Relaxed structures from a DFT study of these cases:
- the reaction N-H* + Si(nPr)(OMe)3 → N-Si(nPr)(OMe)2* + MeOH (Si(nPr)(OMe)3 = trimethoxy(propyl)silane) on β-Si3N4(0001) with 6.0 OH and 6.0 NH per nm²
- the reaction O-H* + Si(nPr)(OMe)3 → O-Si(nPr)(OMe)2* + MeOH (Si(nPr)(OMe)3 = trimethoxy(propyl)silane) on β-Si3N4(0001) with 6.0 OH and 6.0 NH per nm²
- trimethoxy(propyl)silane adsorbed on β-Si3N4(0001) with 6.0 OH and 6.0 NH per nm²

They can include metastable forms and reference structures, such as a clean host or a free molecule. Learned potentials proposed many of the starting structures, and made any amorphous part.

A slab (C6H52N60O12Si46), relaxed in r2SCAN+rVV10 with the first 60 atoms held:
176
Lattice="13.1581 0 0 -6.5791 11.3953 0 0 0 30" pbc="T T F"
H 10.907 0.976 6
H 6.859 1.361 6
H 1.971 1.461 6
H 4.328 4.775 6
H 0.28 5.159 6
H 8.55 5.26 6
H -2.251 8.573 6
H 6.859 8.958 6
H 1.971 9.058 6
H 4.546 1.866 6.36
H -0.657 2.727 6.36
H 9.268 3.005 6.359
H -2.033 5.664 6.36
H 5.922 6.525 6.36
H 2.69 6.803 6.359
H 4.546 9.463 6.36
H -0.657 10.323 6.36
H -3.89 10.602 6.359
N 8.772 0 7.197
Si 10.487 0.212 7.197
Si 7.731 1.378 7.197
Si 1.52 2.207 7.197
N -0.203 2.392 7.197
N 4.609 2.426 7.197
N 8.752 2.779 7.197
N 2.193 3.798 7.197
Si 3.908 4.011 7.197
Si 1.152 5.177 7.197
Si 8.099 6.006 7.197
N -1.97 6.225 7.197
N 6.376 6.19 7.197
N 2.173 6.577 7.197
N -4.386 7.597 7.197
Si -2.672 7.809 7.197
Si 7.731 8.975 7.197
Si 1.52 9.804 7.197
N -0.203 9.989 7.197
N 4.609 10.023 7.197
N -4.406 10.375 7.197
N 4.386 0 8.649
N 10.985 1.02 8.649
N 1.97 1.372 8.649
N 6.782 1.406 8.649
Si 5.059 1.591 8.649
Si -1.152 2.42 8.649
Si 9.251 3.586 8.649
N -2.193 3.798 8.649
N 4.406 4.818 8.649
N 0.203 5.205 8.649
N 8.549 5.171 8.649
Si -1.52 5.39 8.649
Si 5.427 6.218 8.649
Si 2.672 7.384 8.649
N 4.386 7.597 8.649
N -2.173 8.617 8.649
N 1.97 8.969 8.649
N 6.782 9.003 8.649
Si 5.059 9.188 8.649
Si -1.152 10.017 8.649
Si -3.908 11.183 8.649
N 8.772 0 10.117
Si 10.493 0.198 10.097
Si 7.741 1.391 10.097
Si 1.505 2.209 10.097
N -0.221 2.396 10.1
N 4.612 2.409 10.099
N 8.765 2.793 10.1
N 2.192 3.798 10.115
Si 3.912 3.999 10.1
Si 1.161 5.189 10.097
Si 8.081 6.009 10.098
N -1.968 6.207 10.099
N 6.355 6.195 10.103
N 2.184 6.591 10.102
N -4.387 7.598 10.122
Si -2.666 7.796 10.099
Si 7.739 8.988 10.099
Si 1.507 9.805 10.099
N -0.219 9.991 10.101
N 4.613 10.005 10.101
N -4.389 10.385 10.097
N 10.995 0.994 11.548
N 1.943 1.37 11.545
N 6.8 1.432 11.547
N 0.216 5.22 11.544
N 8.524 5.18 11.549
Si 5.08 1.588 11.56
Si -1.166 2.404 11.562
Si 9.243 3.609 11.562
N 4.411 4.793 11.554
Si -1.501 5.384 11.56
Si 5.412 6.202 11.572
Si 2.662 7.398 11.573
N -2.16 8.588 11.553
N 1.948 8.975 11.553
N 6.8 9.03 11.551
Si 5.077 9.18 11.564
Si -1.161 9.999 11.564
Si -3.906 11.2 11.556
N 4.393 -0.001 11.659
N 10.964 3.797 11.662
N 4.383 7.596 11.664
Si 10.468 0.222 13.013
Si 7.731 1.367 13.012
Si 1.533 2.21 13.01
N -0.172 2.409 12.97
N 4.569 2.44 12.968
N 8.756 2.743 12.972
Si 3.888 4.018 13.02
Si 1.152 5.151 13.01
Si 8.105 6.019 13.015
N -2.015 6.237 12.969
N 6.411 6.215 12.966
N 2.16 6.531 12.968
Si -2.688 7.816 13.019
Si 7.733 8.964 13.017
Si 1.542 9.818 13.014
N -0.165 10.01 12.976
N 4.567 10.04 12.97
N -4.382 10.326 12.959
N 8.77 0.011 13.129
N 2.186 3.787 13.123
N -4.388 7.599 13.163
H 4.098 1.819 13.626
H 9.532 2.641 13.627
H -0.466 3.134 13.625
H -2.498 5.613 13.617
H 4.099 9.421 13.633
H -3.613 10.236 13.621
H -0.464 10.734 13.629
H 2.862 6.495 13.708
H 6.044 6.811 13.709
H 1.871 0.428 14.234
H 11.843 1.403 14.233
H 6.013 1.96 14.224
H 8.449 4.231 14.222
H -0.582 5.722 14.205
H -1.301 9.002 14.217
H 6.005 9.59 14.186
O 10.929 1.084 14.322
O 6.748 1.329 14.316
O 2.055 1.378 14.316
O 0.153 5.092 14.305
O 8.639 5.18 14.315
O -2.211 8.677 14.323
O 6.764 8.998 14.325
O 2.106 9.078 14.349
O 4.252 4.828 14.37
H 2.038 8.119 14.439
H 5.105 5.241 14.543
H 7.437 6.98 15.772
H 0.762 7.19 15.905
O 5.397 6.773 15.958
O 2.792 6.881 16.006
H 3.398 9.714 16.474
H 5.177 9.655 16.547
C 1.513 6.927 16.649
C 6.698 6.881 16.561
H 3.256 4.036 16.918
H 4.992 4.008 17.03
Si 4.114 6.902 16.988
H 1.255 5.948 17.059
H 6.921 5.984 17.146
C 4.257 9.573 17.136
H 6.756 7.762 17.206
H 1.498 7.68 17.444
C 4.083 4.137 17.628
O 4.194 8.313 17.804
H 4.257 10.355 17.894
H 4.02 2.048 18.222
C 4.073 5.544 18.241
C 4.002 3.039 18.678
H 3.183 5.674 18.869
H 4.924 5.666 18.922
H 3.081 3.123 19.259
H 4.839 3.103 19.377

A slab (C5H48N60O11Si46), relaxed in r2SCAN+rVV10 with the first 60 atoms held:
170
Lattice="13.1581 0 0 -6.5791 11.3953 0 0 0 30" pbc="T T F"
H 10.907 0.976 6
H 6.859 1.361 6
H 1.971 1.461 6
H 4.328 4.775 6
H 0.28 5.159 6
H 8.55 5.26 6
H -2.251 8.573 6
H 6.859 8.958 6
H 1.971 9.058 6
H 4.546 1.866 6.36
H -0.657 2.727 6.36
H 9.268 3.005 6.359
H -2.033 5.664 6.36
H 5.922 6.525 6.36
H 2.69 6.803 6.359
H 4.546 9.463 6.36
H -0.657 10.323 6.36
H -3.89 10.602 6.359
N 8.772 0 7.197
Si 10.487 0.212 7.197
Si 7.731 1.378 7.197
Si 1.52 2.207 7.197
N -0.203 2.392 7.197
N 4.609 2.426 7.197
N 8.752 2.779 7.197
N 2.193 3.798 7.197
Si 3.908 4.011 7.197
Si 1.152 5.177 7.197
Si 8.099 6.006 7.197
N -1.97 6.225 7.197
N 6.376 6.19 7.197
N 2.173 6.577 7.197
N -4.386 7.597 7.197
Si -2.672 7.809 7.197
Si 7.731 8.975 7.197
Si 1.52 9.804 7.197
N -0.203 9.989 7.197
N 4.609 10.023 7.197
N -4.406 10.375 7.197
N 4.386 0 8.649
N 10.985 1.02 8.649
N 1.97 1.372 8.649
N 6.782 1.406 8.649
Si 5.059 1.591 8.649
Si -1.152 2.42 8.649
Si 9.251 3.586 8.649
N -2.193 3.798 8.649
N 4.406 4.818 8.649
N 0.203 5.205 8.649
N 8.549 5.171 8.649
Si -1.52 5.39 8.649
Si 5.427 6.218 8.649
Si 2.672 7.384 8.649
N 4.386 7.597 8.649
N -2.173 8.617 8.649
N 1.97 8.969 8.649
N 6.782 9.003 8.649
Si 5.059 9.188 8.649
Si -1.152 10.017 8.649
Si -3.908 11.183 8.649
Si 10.495 0.199 10.102
Si 7.74 1.387 10.097
Si 1.501 2.21 10.098
N -0.224 2.397 10.103
N 4.613 2.409 10.101
N 8.76 2.793 10.101
N 2.19 3.797 10.117
Si 3.91 3.997 10.1
Si 1.161 5.189 10.097
Si 8.089 6.012 10.096
N -1.964 6.212 10.097
N 6.361 6.189 10.1
N 2.188 6.587 10.099
N -4.386 7.603 10.116
Si -2.666 7.798 10.096
Si 7.738 8.992 10.098
Si 1.506 9.806 10.099
N -0.22 9.993 10.099
N 4.612 10.003 10.1
N -4.394 10.391 10.101
N 2.196 11.393 10.12
N 6.793 1.39 11.539
N 0.221 5.231 11.549
N 8.557 5.196 11.545
N -2.16 8.597 11.546
N 1.941 8.966 11.55
N 6.796 9.033 11.549
N 10.996 0.992 11.556
N 1.94 1.379 11.55
Si 5.082 1.585 11.562
Si -1.172 2.406 11.569
Si 9.238 3.601 11.57
N 4.406 4.794 11.554
Si -1.501 5.385 11.556
Si 5.419 6.195 11.566
Si 2.67 7.4 11.561
Si 5.074 9.182 11.564
Si -1.163 10.008 11.561
Si -3.918 11.205 11.564
N 4.381 0.001 11.667
N -2.195 3.802 11.661
N 4.39 7.591 11.663
N 8.716 2.724 12.927
N 6.433 6.2 12.946
Si 10.463 0.229 13.029
Si 7.729 1.353 13.009
Si 1.533 2.221 13.015
N -0.17 2.421 12.973
N 4.58 2.445 12.974
Si 3.898 4.018 13.024
Si 1.154 5.157 13.013
Si 8.122 6.031 12.992
N -2.006 6.25 12.963
N 2.186 6.529 12.971
Si -2.685 7.828 13.008
Si 7.723 8.962 13.015
Si 1.534 9.806 13.018
N -0.172 10.008 12.974
N 4.56 10.038 12.968
N -4.409 10.34 12.974
N 2.194 3.799 13.135
N -4.381 7.616 13.132
N 2.188 11.383 13.153
H 4.113 1.822 13.632
H -0.486 3.123 13.641
H -2.464 5.618 13.617
H 2.959 6.44 13.629
H 4.091 9.416 13.625
H -3.633 10.24 13.629
H -0.463 10.742 13.621
H 6.042 6.752 13.702
H 9.187 2.939 13.801
H 1.874 0.439 14.227
H 6.037 1.956 14.248
H -0.558 5.765 14.223
H 1.867 8.012 14.215
H -1.31 9.015 14.218
H 6.011 9.551 14.234
O 6.743 1.293 14.316
O 2.057 1.389 14.32
H 11.852 1.377 14.264
O 0.175 5.134 14.322
O 8.669 5.219 14.291
O -2.22 8.683 14.322
O 6.753 8.929 14.331
O 2.045 8.962 14.321
O 10.945 1.044 14.353
O 4.315 4.866 14.353
H 5.237 4.828 14.658
Si 8.26 4.821 15.815
H -2.312 6.312 15.75
O 8.727 3.269 15.881
O 6.623 4.937 15.983
H 6.119 6.92 16.409
H 8.898 1.381 16.618
H -2.087 4.923 16.799
H 4.914 5.679 16.824
C -2.493 5.94 16.763
C 5.977 5.913 16.811
C 8.498 2.343 16.934
H 8.75 6.929 16.942
C 9.151 5.91 17.015
H 7.429 2.236 17.13
H -0.673 6.833 17.54
C -1.746 6.834 17.742
H -2.102 7.864 17.668
H 9.01 2.66 17.849
H 6.365 5.877 17.83
H 8.951 5.582 18.043
H -1.896 6.499 18.771

A slab (C5H48N60O11Si46), relaxed in r2SCAN+rVV10 with the first 60 atoms held:
170
Lattice="13.1581 0 0 -6.5791 11.3953 0 0 0 30" pbc="T T F"
H 10.907 0.976 6
H 6.859 1.361 6
H 1.971 1.461 6
H 4.328 4.775 6
H 0.28 5.159 6
H 8.55 5.26 6
H -2.251 8.573 6
H 6.859 8.958 6
H 1.971 9.058 6
H 4.546 1.866 6.36
H -0.657 2.727 6.36
H 9.268 3.005 6.359
H -2.033 5.664 6.36
H 5.922 6.525 6.36
H 2.69 6.803 6.359
H 4.546 9.463 6.36
H -0.657 10.323 6.36
H -3.89 10.602 6.359
N 8.772 0 7.197
Si 10.487 0.212 7.197
Si 7.731 1.378 7.197
Si 1.52 2.207 7.197
N -0.203 2.392 7.197
N 4.609 2.426 7.197
N 8.752 2.779 7.197
N 2.193 3.798 7.197
Si 3.908 4.011 7.197
Si 1.152 5.177 7.197
Si 8.099 6.006 7.197
N -1.97 6.225 7.197
N 6.376 6.19 7.197
N 2.173 6.577 7.197
N -4.386 7.597 7.197
Si -2.672 7.809 7.197
Si 7.731 8.975 7.197
Si 1.52 9.804 7.197
N -0.203 9.989 7.197
N 4.609 10.023 7.197
N -4.406 10.375 7.197
N 4.386 0 8.649
N 10.985 1.02 8.649
N 1.97 1.372 8.649
N 6.782 1.406 8.649
Si 5.059 1.591 8.649
Si -1.152 2.42 8.649
Si 9.251 3.586 8.649
N -2.193 3.798 8.649
N 4.406 4.818 8.649
N 0.203 5.205 8.649
N 8.549 5.171 8.649
Si -1.52 5.39 8.649
Si 5.427 6.218 8.649
Si 2.672 7.384 8.649
N 4.386 7.597 8.649
N -2.173 8.617 8.649
N 1.97 8.969 8.649
N 6.782 9.003 8.649
Si 5.059 9.188 8.649
Si -1.152 10.017 8.649
Si -3.908 11.183 8.649
Si 10.495 0.198 10.101
Si 7.74 1.388 10.098
Si 1.501 2.209 10.097
N -0.224 2.397 10.102
N 4.614 2.409 10.102
N 8.76 2.794 10.099
N 2.19 3.797 10.117
Si 3.91 3.997 10.099
Si 1.16 5.189 10.097
Si 8.088 6.011 10.098
N -1.964 6.211 10.098
N 6.36 6.189 10.1
N 2.187 6.588 10.098
N -4.386 7.602 10.117
Si -2.666 7.798 10.096
Si 7.738 8.991 10.098
Si 1.506 9.806 10.099
N -0.22 9.994 10.099
N 4.611 10.003 10.099
N -4.393 10.39 10.101
N 2.196 11.394 10.122
N 1.94 1.377 11.55
N 6.796 1.397 11.544
N 0.22 5.232 11.549
N 8.551 5.192 11.55
N -2.159 8.596 11.547
N 6.796 9.031 11.548
N 11 0.989 11.555
Si 5.083 1.588 11.565
Si -1.171 2.405 11.567
Si 9.241 3.602 11.567
N 4.404 4.794 11.551
Si -1.502 5.385 11.558
Si 5.416 6.195 11.565
Si 2.668 7.4 11.561
N 1.939 8.966 11.551
Si 5.075 9.179 11.562
Si -1.164 10.008 11.561
Si -3.917 11.204 11.564
N 4.382 0.003 11.667
N -2.193 3.802 11.658
N 4.388 7.59 11.659
N 8.739 2.717 12.925
N 6.426 6.205 12.947
Si 10.468 0.222 13.026
Si 7.739 1.355 13.009
Si 1.533 2.221 13.014
N -0.172 2.421 12.973
N 4.58 2.451 12.975
Si 3.893 4.022 13.02
Si 1.153 5.158 13.013
Si 8.114 6.029 12.999
N -2.008 6.248 12.967
N 2.185 6.53 12.971
Si -2.688 7.826 13.009
Si 7.723 8.96 13.016
Si 1.534 9.807 13.019
N -0.172 10.015 12.973
N 4.558 10.031 12.964
N -4.407 10.338 12.972
N 2.19 3.799 13.133
N -4.383 7.611 13.134
N 2.192 11.383 13.159
H 4.124 1.826 13.639
H -0.483 3.13 13.637
H -2.456 5.618 13.63
H 2.958 6.441 13.63
H 4.095 9.408 13.625
H -3.632 10.238 13.628
H -0.467 10.746 13.621
H 6.037 6.762 13.702
H 9.277 2.878 13.774
H 1.875 0.438 14.226
H 11.869 1.383 14.226
H -0.552 5.77 14.235
H 1.865 8.013 14.222
H -1.309 9.015 14.214
H 6.016 9.556 14.241
O 10.971 1.034 14.345
O 6.761 1.318 14.325
O 2.056 1.389 14.32
H 6.079 2.006 14.257
O 4.308 4.881 14.341
O 0.175 5.131 14.322
O 8.637 5.218 14.306
O -2.22 8.687 14.319
O 6.756 8.932 14.331
O 2.041 8.964 14.324
H 5.242 4.829 14.617
O 6.636 4.244 15.685
Si 8.254 4.576 15.742
O 9.178 3.237 15.801
H -2.881 6.735 16.062
H 8.442 1.461 16.56
H 4.889 3.727 16.618
H 10.173 1.757 16.792
C 9.189 2.222 16.798
H 6.203 2.542 16.8
C 5.96 3.606 16.775
C -3.039 6.241 17.026
H -2.359 5.383 17.052
C 8.666 5.748 17.11
H 7.98 6.603 17.059
H 6.229 4.066 17.73
H 8.989 2.636 17.792
H 8.491 5.281 18.087
C -2.68 7.216 18.139
H -1.645 7.55 18.055
H -3.322 8.098 18.1
H -2.808 6.753 19.121

A slab (C5H48N60O11Si46), relaxed in r2SCAN+rVV10 with the first 60 atoms held:
170
Lattice="13.1581 0 0 -6.5791 11.3953 0 0 0 30" pbc="T T F"
H 10.907 0.976 6
H 6.859 1.361 6
H 1.971 1.461 6
H 4.328 4.775 6
H 0.28 5.159 6
H 8.55 5.26 6
H -2.251 8.573 6
H 6.859 8.958 6
H 1.971 9.058 6
H 4.546 1.866 6.36
H -0.657 2.727 6.36
H 9.268 3.005 6.359
H -2.033 5.664 6.36
H 5.922 6.525 6.36
H 2.69 6.803 6.359
H 4.546 9.463 6.36
H -0.657 10.323 6.36
H -3.89 10.602 6.359
N 8.772 0 7.197
Si 10.487 0.212 7.197
Si 7.731 1.378 7.197
Si 1.52 2.207 7.197
N -0.203 2.392 7.197
N 4.609 2.426 7.197
N 8.752 2.779 7.197
N 2.193 3.798 7.197
Si 3.908 4.011 7.197
Si 1.152 5.177 7.197
Si 8.099 6.006 7.197
N -1.97 6.225 7.197
N 6.376 6.19 7.197
N 2.173 6.577 7.197
N -4.386 7.597 7.197
Si -2.672 7.809 7.197
Si 7.731 8.975 7.197
Si 1.52 9.804 7.197
N -0.203 9.989 7.197
N 4.609 10.023 7.197
N -4.406 10.375 7.197
N 4.386 0 8.649
N 10.985 1.02 8.649
N 1.97 1.372 8.649
N 6.782 1.406 8.649
Si 5.059 1.591 8.649
Si -1.152 2.42 8.649
Si 9.251 3.586 8.649
N -2.193 3.798 8.649
N 4.406 4.818 8.649
N 0.203 5.205 8.649
N 8.549 5.171 8.649
Si -1.52 5.39 8.649
Si 5.427 6.218 8.649
Si 2.672 7.384 8.649
N 4.386 7.597 8.649
N -2.173 8.617 8.649
N 1.97 8.969 8.649
N 6.782 9.003 8.649
Si 5.059 9.188 8.649
Si -1.152 10.017 8.649
Si -3.908 11.183 8.649
N 8.764 0.012 10.119
Si 10.487 0.204 10.099
Si 7.716 1.402 10.122
Si 1.5 2.218 10.074
N -0.218 2.407 10.092
N 4.615 2.398 10.139
N 8.764 2.793 10.104
N 2.193 3.798 10.105
Si 3.918 3.985 10.096
Si 1.165 5.19 10.093
Si 8.094 6.004 10.096
N -1.963 6.21 10.1
N 6.369 6.201 10.095
N 2.186 6.589 10.096
N -4.382 7.597 10.12
Si -2.661 7.798 10.097
Si 7.74 8.976 10.093
Si 1.509 9.813 10.096
N -0.218 9.995 10.098
N 4.612 10.007 10.1
N -4.376 10.367 10.097
N 11.025 0.985 11.544
N 1.929 1.353 11.495
N 4.407 4.806 11.533
N 0.223 5.241 11.541
N 8.574 5.187 11.537
N 1.944 8.972 11.542
Si -3.871 11.229 11.502
N 6.786 1.454 11.593
Si -1.138 2.394 11.568
Si 9.264 3.601 11.563
Si -1.493 5.377 11.556
Si 5.423 6.202 11.556
Si 2.667 7.406 11.556
N 4.386 7.593 11.643
N -2.167 8.608 11.55
N 6.804 9.033 11.551
Si 5.073 9.176 11.56
Si -1.144 10.016 11.568
N 4.398 0.002 11.666
Si 5.051 1.625 11.692
N -2.169 3.787 11.666
N 6.456 6.24 12.909
Si 10.501 0.21 13.008
Si 7.767 1.355 13.037
Si 1.596 2.222 12.963
N -0.121 2.383 12.965
N 8.785 2.742 12.975
Si 3.903 4.03 12.992
Si 1.153 5.177 13.004
Si 8.13 6.01 13.001
N -1.995 6.231 12.97
N 2.179 6.551 12.971
Si -2.655 7.804 13.008
Si 7.69 8.88 13.024
Si 1.549 9.825 13.008
N -0.158 10.029 12.978
N 4.601 10.024 12.983
N -4.371 10.332 13.005
N 4.442 2.411 13.112
N 2.188 3.828 13.08
N -4.356 7.6 13.137
N 2.239 11.384 13.074
H -3.506 10.103 13.521
H 9.559 2.653 13.632
H -0.422 3.096 13.629
H -2.463 5.612 13.632
H 2.943 6.468 13.641
H 4.094 9.411 13.625
H -0.454 10.754 13.643
H -4.711 11.116 13.614
H 5.949 6.296 13.785
O 2.25 1.299 14.104
H 8.441 4.241 14.233
H 1.877 8.054 14.249
H -1.327 9.084 14.199
H 5.996 9.578 14.191
O 10.952 1.075 14.318
H 11.876 1.366 14.267
O 4.392 4.954 14.258
O 0.187 5.127 14.32
O 8.628 5.192 14.32
H -0.539 5.767 14.264
O -2.218 8.7 14.295
O 2.081 9.001 14.313
O 6.922 1.193 14.375
O 6.794 9.041 14.356
H 6.28 1.898 14.72
Si 3.797 1.852 14.839
H 4.872 4.369 14.89
O 4.302 0.32 15.238
O 5.31 2.72 15.432
H 0.774 2.901 15.552
H -4.02 10.716 15.842
H 3.007 3.858 16.089
C 2.828 2.783 16.201
C -3.017 10.973 16.203
C 1.335 2.555 16.423
H -2.479 10.051 16.408
H 1.123 1.485 16.519
C 5.784 2.586 16.771
H 6.871 2.689 16.763
H 3.448 0.141 17.134
H 3.345 2.525 17.134
H 5.54 1.601 17.178
H 5.359 3.36 17.414
H 0.976 4.375 17.539
C 0.818 3.299 17.648
H -0.251 3.131 17.8
H 1.339 2.977 18.554

A slab (C5H48N60O11Si46), relaxed in r2SCAN+rVV10 with the first 60 atoms held:
170
Lattice="13.1581 0 0 -6.5791 11.3953 0 0 0 30" pbc="T T F"
H 10.907 0.976 6
H 6.859 1.361 6
H 1.971 1.461 6
H 4.328 4.775 6
H 0.28 5.159 6
H 8.55 5.26 6
H -2.251 8.573 6
H 6.859 8.958 6
H 1.971 9.058 6
H 4.546 1.866 6.36
H -0.657 2.727 6.36
H 9.268 3.005 6.359
H -2.033 5.664 6.36
H 5.922 6.525 6.36
H 2.69 6.803 6.359
H 4.546 9.463 6.36
H -0.657 10.323 6.36
H -3.89 10.602 6.359
N 8.772 0 7.197
Si 10.487 0.212 7.197
Si 7.731 1.378 7.197
Si 1.52 2.207 7.197
N -0.203 2.392 7.197
N 4.609 2.426 7.197
N 8.752 2.779 7.197
N 2.193 3.798 7.197
Si 3.908 4.011 7.197
Si 1.152 5.177 7.197
Si 8.099 6.006 7.197
N -1.97 6.225 7.197
N 6.376 6.19 7.197
N 2.173 6.577 7.197
N -4.386 7.597 7.197
Si -2.672 7.809 7.197
Si 7.731 8.975 7.197
Si 1.52 9.804 7.197
N -0.203 9.989 7.197
N 4.609 10.023 7.197
N -4.406 10.375 7.197
N 4.386 0 8.649
N 10.985 1.02 8.649
N 1.97 1.372 8.649
N 6.782 1.406 8.649
Si 5.059 1.591 8.649
Si -1.152 2.42 8.649
Si 9.251 3.586 8.649
N -2.193 3.798 8.649
N 4.406 4.818 8.649
N 0.203 5.205 8.649
N 8.549 5.171 8.649
Si -1.52 5.39 8.649
Si 5.427 6.218 8.649
Si 2.672 7.384 8.649
N 4.386 7.597 8.649
N -2.173 8.617 8.649
N 1.97 8.969 8.649
N 6.782 9.003 8.649
Si 5.059 9.188 8.649
Si -1.152 10.017 8.649
Si -3.908 11.183 8.649
N 8.764 0.012 10.12
Si 10.487 0.203 10.099
Si 7.716 1.401 10.123
Si 1.5 2.218 10.071
N -0.218 2.406 10.091
N 4.617 2.399 10.139
N 8.765 2.792 10.103
N 2.193 3.798 10.105
Si 3.918 3.985 10.096
Si 1.165 5.191 10.093
Si 8.093 6.004 10.095
N -1.963 6.211 10.1
N 6.369 6.201 10.095
N 2.186 6.59 10.097
N -4.382 7.597 10.12
Si -2.662 7.798 10.097
Si 7.741 8.977 10.094
Si 1.508 9.813 10.096
N -0.218 9.995 10.098
N 4.612 10.006 10.1
N -4.376 10.368 10.099
N 11.026 0.985 11.545
N 1.929 1.354 11.49
N 4.403 4.809 11.532
N 0.223 5.243 11.541
N 8.574 5.186 11.536
N 1.942 8.973 11.543
Si -3.872 11.229 11.508
N 6.788 1.454 11.598
Si -1.137 2.393 11.568
Si 9.266 3.602 11.56
Si -1.493 5.377 11.555
Si 5.422 6.202 11.556
Si 2.667 7.407 11.557
N 4.387 7.594 11.644
N -2.169 8.608 11.551
N 6.806 9.033 11.553
Si 5.075 9.176 11.56
Si -1.148 10.017 11.565
N 4.398 0.004 11.662
Si 5.051 1.627 11.691
N -2.167 3.786 11.663
N 6.455 6.231 12.909
Si 10.502 0.21 13.008
Si 7.772 1.361 13.04
Si 1.6 2.228 12.953
N -0.118 2.382 12.966
N 8.791 2.746 12.974
Si 3.902 4.03 12.989
Si 1.152 5.18 13.005
Si 8.129 6.008 13.002
N -1.999 6.227 12.967
N 2.178 6.555 12.974
Si -2.657 7.801 13.009
Si 7.692 8.88 13.027
Si 1.547 9.828 13.007
N -0.161 10.033 12.976
N 4.6 10.024 12.983
N -4.374 10.334 13.015
N 4.449 2.418 13.109
N 2.187 3.832 13.079
N -4.358 7.597 13.138
N 2.238 11.386 13.075
H 9.568 2.652 13.627
H -0.416 3.097 13.629
H -2.467 5.608 13.629
H 2.943 6.47 13.643
H 4.094 9.411 13.625
H -3.515 10.128 13.554
H -0.468 10.763 13.628
H -4.732 11.111 13.62
H 5.95 6.309 13.785
O 2.267 1.306 14.084
H 8.452 4.233 14.217
H 1.871 8.056 14.246
H -1.322 9.072 14.184
H 5.995 9.572 14.194
O 10.952 1.076 14.317
H 11.877 1.365 14.268
O 4.38 4.952 14.263
O 0.187 5.123 14.322
O 8.626 5.186 14.319
H -0.542 5.761 14.268
O -2.209 8.683 14.301
O 2.072 9.003 14.316
O 6.952 1.214 14.397
O 6.787 9.026 14.355
Si 3.801 1.81 14.829
H 6.308 1.916 14.755
H 4.875 4.353 14.868
O 4.277 0.241 15.068
O 5.311 2.713 15.43
H 0.791 2.787 15.635
H 3.014 3.729 16.203
H 5.967 0.02 16.263
C 2.851 2.646 16.26
H -1.784 10.074 16.269
C -1.674 11.158 16.25
H 1.17 1.305 16.487
C 1.363 2.382 16.475
H 6.842 3.099 16.735
C 5.76 2.944 16.763
H 4.421 0.163 17.147
H 3.379 2.346 17.174
H 5.289 3.837 17.181
H 5.553 2.103 17.427
H 0.988 4.101 17.74
C 0.845 3.018 17.759
H -0.22 2.824 17.903
H 1.376 2.63 18.632
